Relaxed structures from a DFT study of ZnF adsorbed on W(110)

They can include metastable forms and reference structures, such as a clean host or a free molecule. Learned potentials proposed many of the starting structures, and made any amorphous part.

A slab (FW64Zn), relaxed in rev-vdW-DF2 with the first 32 atoms held:
66
Lattice="10.9878 0 0 -3.6626 10.3594 0 0 0 25" pbc="T T F"
W 0 0 6
W 2.747 0 6
W 5.494 0 6
W 8.241 0 6
W -0.916 2.59 6
W 1.831 2.59 6
W 4.578 2.59 6
W 7.325 2.59 6
W -1.831 5.18 6
W 0.916 5.18 6
W 3.663 5.18 6
W 6.41 5.18 6
W -2.747 7.769 6
W 0 7.769 6
W 2.747 7.769 6
W 5.494 7.769 6
W 0.916 1.295 8.243
W 3.663 1.295 8.243
W 6.41 1.295 8.243
W 9.156 1.295 8.243
W 0 3.885 8.243
W 2.747 3.885 8.243
W 5.494 3.885 8.243
W 8.241 3.885 8.243
W -0.916 6.475 8.243
W 1.831 6.475 8.243
W 4.578 6.475 8.243
W 7.325 6.475 8.243
W -1.831 9.064 8.243
W 0.916 9.064 8.243
W 3.663 9.064 8.243
W 6.41 9.064 8.243
W 0.003 0.007 10.478
W 2.75 0.001 10.489
W 8.24 0.001 10.49
W -0.917 2.592 10.489
W 1.832 2.59 10.489
W 4.578 2.587 10.489
W 7.326 2.589 10.49
W 0.913 5.18 10.489
W 3.657 5.175 10.478
W 6.411 5.174 10.486
W 9.153 5.182 10.492
W -2.741 7.771 10.486
W 0.001 7.769 10.49
W 2.746 7.77 10.49
W 5.495 7.769 10.491
W 1.835 10.357 10.493
W 0.91 1.29 12.647
W 2.75 3.892 12.647
W 3.662 1.295 12.656
W 6.408 1.295 12.66
W 9.151 1.292 12.66
W 0.002 3.883 12.657
W 5.504 3.884 12.655
W 8.242 3.889 12.661
W -0.919 6.473 12.661
W 1.832 6.48 12.66
W 4.563 6.468 12.66
W 7.326 6.474 12.684
W -1.827 9.056 12.656
W 0.915 9.066 12.66
W 3.664 9.063 12.671
W 6.41 9.081 12.661
Zn 5.929 7.462 14.844
F 5.723 7.605 16.601

A slab (FW64Zn), relaxed in rev-vdW-DF2 with the first 32 atoms held:
66
Lattice="10.9878 0 0 -3.6626 10.3594 0 0 0 25" pbc="T T F"
W 0 0 6
W 2.747 0 6
W 5.494 0 6
W 8.241 0 6
W -0.916 2.59 6
W 1.831 2.59 6
W 4.578 2.59 6
W 7.325 2.59 6
W -1.831 5.18 6
W 0.916 5.18 6
W 3.663 5.18 6
W 6.41 5.18 6
W -2.747 7.769 6
W 0 7.769 6
W 2.747 7.769 6
W 5.494 7.769 6
W 0.916 1.295 8.243
W 3.663 1.295 8.243
W 6.41 1.295 8.243
W 9.156 1.295 8.243
W 0 3.885 8.243
W 2.747 3.885 8.243
W 5.494 3.885 8.243
W 8.241 3.885 8.243
W -0.916 6.475 8.243
W 1.831 6.475 8.243
W 4.578 6.475 8.243
W 7.325 6.475 8.243
W -1.831 9.064 8.243
W 0.916 9.064 8.243
W 3.663 9.064 8.243
W 6.41 9.064 8.243
W 2.747 0 10.487
W 10.985 0.002 10.488
W -0.912 2.598 10.475
W 1.836 2.589 10.489
W 4.584 2.586 10.494
W 7.325 2.595 10.482
W -1.832 5.186 10.485
W 0.915 5.181 10.493
W 3.665 5.176 10.49
W 6.41 5.179 10.487
W -0.006 7.768 10.485
W 2.741 7.763 10.474
W 5.492 7.771 10.488
W 8.215 7.788 10.505
W 4.603 10.342 10.501
W 1.826 10.357 10.482
W 0.936 1.308 12.647
W 9.201 1.325 12.634
W -0.004 3.889 12.649
W 8.234 3.891 12.65
W 4.572 6.449 12.646
W 1.826 6.476 12.649
W 7.319 6.452 12.639
W 3.649 9.012 12.632
W -1.813 9.077 12.639
W 0.908 9.069 12.649
W 3.667 1.302 12.665
W 6.395 1.305 12.679
W 2.744 3.886 12.663
W 5.488 3.877 12.665
W -0.919 6.477 12.655
W 6.41 9.063 12.901
Zn 7.811 0.302 14.745
F 6.546 8.966 14.817

A slab (FW64Zn), relaxed in rev-vdW-DF2 with the first 32 atoms held:
66
Lattice="10.9878 0 0 -3.6626 10.3594 0 0 0 25" pbc="T T F"
W 0 0 6
W 2.747 0 6
W 5.494 0 6
W 8.241 0 6
W -0.916 2.59 6
W 1.831 2.59 6
W 4.578 2.59 6
W 7.325 2.59 6
W -1.831 5.18 6
W 0.916 5.18 6
W 3.663 5.18 6
W 6.41 5.18 6
W -2.747 7.769 6
W 0 7.769 6
W 2.747 7.769 6
W 5.494 7.769 6
W 0.916 1.295 8.243
W 3.663 1.295 8.243
W 6.41 1.295 8.243
W 9.156 1.295 8.243
W 0 3.885 8.243
W 2.747 3.885 8.243
W 5.494 3.885 8.243
W 8.241 3.885 8.243
W -0.916 6.475 8.243
W 1.831 6.475 8.243
W 4.578 6.475 8.243
W 7.325 6.475 8.243
W -1.831 9.064 8.243
W 0.916 9.064 8.243
W 3.663 9.064 8.243
W 6.41 9.064 8.243
W 2.751 0.001 10.491
W 5.505 0.016 10.462
W -0.914 2.584 10.487
W 1.831 2.591 10.485
W 4.573 2.596 10.489
W 7.327 2.592 10.489
W 0.9 5.191 10.498
W 3.654 5.184 10.489
W 6.403 5.179 10.487
W 9.152 5.174 10.487
W -2.732 7.759 10.498
W -0.004 7.764 10.489
W 2.746 7.774 10.491
W 5.495 7.769 10.485
W -3.656 10.352 10.489
W 4.586 10.357 10.489
W 6.405 1.289 12.641
W -0.005 3.857 12.641
W 8.222 3.858 12.639
W 7.3 6.461 12.641
W 0.915 1.293 12.655
W 3.654 1.308 12.658
W 9.158 1.284 12.657
W 2.74 3.894 12.663
W 5.483 3.883 12.657
W 1.843 6.492 12.663
W 4.576 6.473 12.655
W -1.82 9.081 12.664
W 0.937 9.094 12.665
W 3.678 9.061 12.658
W 6.421 9.061 12.663
W -0.946 6.431 12.778
F -0.994 6.359 14.845
Zn 0.2 8.057 14.852

A slab (FW64Zn), relaxed in rev-vdW-DF2 with the first 32 atoms held:
66
Lattice="10.9878 0 0 -3.6626 10.3594 0 0 0 25" pbc="T T F"
W 0 0 6
W 2.747 0 6
W 5.494 0 6
W 8.241 0 6
W -0.916 2.59 6
W 1.831 2.59 6
W 4.578 2.59 6
W 7.325 2.59 6
W -1.831 5.18 6
W 0.916 5.18 6
W 3.663 5.18 6
W 6.41 5.18 6
W -2.747 7.769 6
W 0 7.769 6
W 2.747 7.769 6
W 5.494 7.769 6
W 0.916 1.295 8.243
W 3.663 1.295 8.243
W 6.41 1.295 8.243
W 9.156 1.295 8.243
W 0 3.885 8.243
W 2.747 3.885 8.243
W 5.494 3.885 8.243
W 8.241 3.885 8.243
W -0.916 6.475 8.243
W 1.831 6.475 8.243
W 4.578 6.475 8.243
W 7.325 6.475 8.243
W -1.831 9.064 8.243
W 0.916 9.064 8.243
W 3.663 9.064 8.243
W 6.41 9.064 8.243
W 2.751 0.006 10.489
W 5.479 0.011 10.498
W 8.239 0 10.485
W -0.907 2.586 10.488
W 1.847 2.579 10.498
W 4.582 2.596 10.486
W 7.331 2.591 10.487
W -1.826 5.174 10.489
W 0.917 5.178 10.485
W 3.661 5.186 10.487
W 6.408 5.178 10.489
W -0.004 7.768 10.49
W 2.74 7.777 10.489
W 5.487 7.772 10.489
W 8.229 7.754 10.462
W -3.661 10.355 10.491
W 6.434 1.309 12.64
W 2.752 3.913 12.641
W 5.512 3.912 12.639
W 7.329 6.481 12.641
W 0.904 1.278 12.663
W 9.158 1.296 12.655
W 0.007 3.875 12.663
W 8.252 3.886 12.657
W -0.907 6.461 12.657
W 1.832 6.476 12.655
W 4.576 6.486 12.657
W -1.854 9.036 12.665
W 0.904 9.046 12.664
W 3.652 9.067 12.663
W 6.394 9.068 12.659
W 3.692 1.339 12.779
F 3.739 1.41 14.846
Zn -1.059 10.031 14.852

A slab (FW64Zn), relaxed in rev-vdW-DF2 with the first 32 atoms held:
66
Lattice="10.9878 0 0 -3.6626 10.3594 0 0 0 25" pbc="T T F"
W 0 0 6
W 2.747 0 6
W 5.494 0 6
W 8.241 0 6
W -0.916 2.59 6
W 1.831 2.59 6
W 4.578 2.59 6
W 7.325 2.59 6
W -1.831 5.18 6
W 0.916 5.18 6
W 3.663 5.18 6
W 6.41 5.18 6
W -2.747 7.769 6
W 0 7.769 6
W 2.747 7.769 6
W 5.494 7.769 6
W 0.916 1.295 8.243
W 3.663 1.295 8.243
W 6.41 1.295 8.243
W 9.156 1.295 8.243
W 0 3.885 8.243
W 2.747 3.885 8.243
W 5.494 3.885 8.243
W 8.241 3.885 8.243
W -0.916 6.475 8.243
W 1.831 6.475 8.243
W 4.578 6.475 8.243
W 7.325 6.475 8.243
W -1.831 9.064 8.243
W 0.916 9.064 8.243
W 3.663 9.064 8.243
W 6.41 9.064 8.243
W 0.003 0.001 10.489
W 5.493 0.001 10.49
W 8.243 0.007 10.477
W -0.915 2.59 10.489
W 1.831 2.587 10.489
W 4.579 2.589 10.491
W 7.323 2.592 10.489
W 0.91 5.175 10.477
W 3.664 5.174 10.486
W 6.406 5.182 10.492
W 9.153 5.18 10.489
W -2.746 7.769 10.491
W -0.001 7.77 10.49
W 2.748 7.769 10.491
W 5.5 7.77 10.486
W -0.912 10.357 10.493
W 9.151 1.29 12.647
W 0.003 3.892 12.647
W 0.915 1.296 12.656
W 3.661 1.295 12.66
W 6.404 1.293 12.66
W 2.756 3.884 12.656
W 5.495 3.889 12.661
W 8.243 3.883 12.657
W -0.915 6.48 12.66
W 1.816 6.468 12.66
W 4.578 6.475 12.685
W 7.321 6.473 12.661
W -1.832 9.066 12.66
W 0.917 9.063 12.672
W 3.664 9.081 12.659
W 6.414 9.056 12.656
Zn 3.177 7.466 14.846
F 2.966 7.625 16.601
